Relaxed structures: Cr5MnSi2

One point defect at a time was put into Cr5MnSi2: Cr-on-Si antisite; Si-on-Cr antisite (site 2 of 2). The perfect cell has 32 atoms. Its lattice was held, and the atoms relaxed.

A neutral Cr-on-Si antisite in Cr5MnSi2 (P-4m2), 32-atom cell, relaxed in r2SCAN:
{"group": "Imm2", "cell": {"a": 8.925, "b": 8.925, "c": 8.943}, "sites": [["Cr", "2b", 0, 0.5, 0.6268], ["Cr", "4c", 0.1246, 0.5, 0.8761], ["Cr", "4c", 0.1247, 0.5, 0.375], ["Cr", "4c", 0.1254, 0, 0.3748], ["Cr", "4c", 0.1255, 0, 0.8778], ["Cr", "4d", 0, 0.2493, 0.5004], ["Cr", "4d", 0, 0.2511, 0.9997], ["Cr", "8e", 0.2486, 0.1267, 0.6235], ["Cr", "8e", 0.2494, 0.3747, 0.6235], ["Mn", "4d", 0, 0.2496, 0.7516], ["Mn", "4d", 0, 0.2515, 0.2511], ["Si", "2a", 0, 0, 0.1272], ["Si", "2a", 0, 0, 0.628], ["Si", "2b", 0, 0.5, 0.127], ["Si", "8e", 0.2498, 0.2502, 0.3725]]}

A neutral Cr-on-Si antisite in Cr5MnSi2 (P-4m2), 32-atom cell, relaxed in PBEsol:
{"group": "Imm2", "cell": {"a": 8.896, "b": 8.896, "c": 8.918}, "sites": [["Cr", "2b", 0, 0.5, 0.627], ["Cr", "4c", 0.1247, 0.5, 0.8757], ["Cr", "4c", 0.1249, 0.5, 0.3751], ["Cr", "4c", 0.1254, 0, 0.3748], ["Cr", "4c", 0.1254, 0, 0.8778], ["Cr", "4d", 0, 0.2497, 0.5002], ["Cr", "4d", 0, 0.251, 0.9997], ["Cr", "8e", 0.2486, 0.1268, 0.6235], ["Cr", "8e", 0.249, 0.3745, 0.6235], ["Mn", "4d", 0, 0.2499, 0.7519], ["Mn", "4d", 0, 0.2516, 0.2511], ["Si", "2a", 0, 0, 0.1272], ["Si", "2a", 0, 0, 0.6277], ["Si", "2b", 0, 0.5, 0.1266], ["Si", "8e", 0.2498, 0.2501, 0.3727]]}

A neutral Si-on-Cr antisite (site 2 of 2) in Cr5MnSi2 (P-4m2), 32-atom cell, relaxed in r2SCAN:
32
Lattice="4.4623 -4.4623 4.4715 -4.4623 -4.4623 -4.4715 4.4623 4.4623 -4.4715" pbc="T T T"
Mn 0.003 -0.009 -6.707
Cr -2.243 -3.354 -5.564
Cr 2.222 -3.35 -5.576
Si -0.012 -2.231 -5.607
Cr 2.222 -1.112 -5.576
Cr 2.231 1.108 -5.584
Cr 0.009 0.001 -4.473
Cr -1.099 -2.231 -3.357
Cr 1.106 -2.231 -3.369
Cr 3.337 -2.231 -3.363
Cr 3.347 2.231 -3.37
Cr 5.567 2.231 -3.362
Si -2.21 -4.473 -3.33
Si 2.238 -4.458 -3.328
Si 2.238 -0.004 -3.328
Mn 0.009 -4.463 -2.234
Mn 0.009 0.001 -2.234
Mn 4.465 0.009 -2.235
Si -0.019 -6.693 -1.152
Cr 2.22 -5.571 -1.092
Cr 2.23 -3.351 -1.106
Si 0.001 -2.231 -1.141
Si 4.45 -2.231 -1.136
Cr 2.23 -1.111 -1.106
Cr 6.693 -1.108 -1.113
Cr 0 -4.461 -0.002
Cr 0 -0.001 -0.002
Cr 4.471 -0.001 -0.001
Si 1.111 -6.693 1.085
Si 2.252 -4.451 1.141
Cr 3.349 -2.231 1.104
Cr 5.582 -2.231 1.104

A neutral Si-on-Cr antisite (site 2 of 2) in Cr5MnSi2 (P-4m2), 32-atom cell, relaxed in PBEsol:
32
Lattice="4.448 -4.448 4.4588 -4.448 -4.448 -4.4588 4.448 4.448 -4.4588" pbc="T T T"
Mn 0.002 -0.011 -6.688
Cr -2.235 -3.344 -5.552
Cr 2.215 -3.34 -5.561
Si -0.014 -2.224 -5.587
Cr 2.215 -1.109 -5.561
Cr 2.225 1.104 -5.565
Cr 0.009 0.001 -4.46
Cr 1.104 -2.224 -3.358
Cr 3.325 -2.224 -3.352
Cr 3.336 2.224 -3.359
Cr 5.548 2.224 -3.351
Si -2.202 -4.46 -3.321
Si 2.231 -4.443 -3.321
Cr -1.095 -2.224 -3.346
Si 2.231 -0.005 -3.321
Mn 0.01 -4.449 -2.228
Mn 0.01 0.001 -2.228
Mn 4.45 0.011 -2.23
Si -0.021 -6.672 -1.149
Cr 2.213 -5.552 -1.093
Cr 2.224 -3.34 -1.103
Si 0.001 -2.224 -1.137
Si 4.436 -2.224 -1.131
Cr 2.224 -1.108 -1.103
Cr 6.673 -1.104 -1.107
Cr -0.001 -4.445 -0.002
Cr -0.001 -0.003 -0.002
Cr 4.457 -0.001 -0.001
Si 1.109 -6.672 1.079
Si 2.246 -4.436 1.137
Cr 3.338 -2.224 1.101
Cr 5.566 -2.224 1.102
